Relaxed crystal structures

CuGa5O8 (F-43m), relaxed in r2SCAN+U:
{"group": "F-43m", "cell": {"a": 8.324}, "sites": [["Cu", "4a", 0, 0, 0], ["Ga", "16e", 0.6287, 0.6287, 0.6287], ["Ga", "4c", 0.25, 0.25, 0.25], ["O", "16e", 0.3832, 0.3832, 0.3832], ["O", "16e", 0.8615, 0.8615, 0.8615]]}
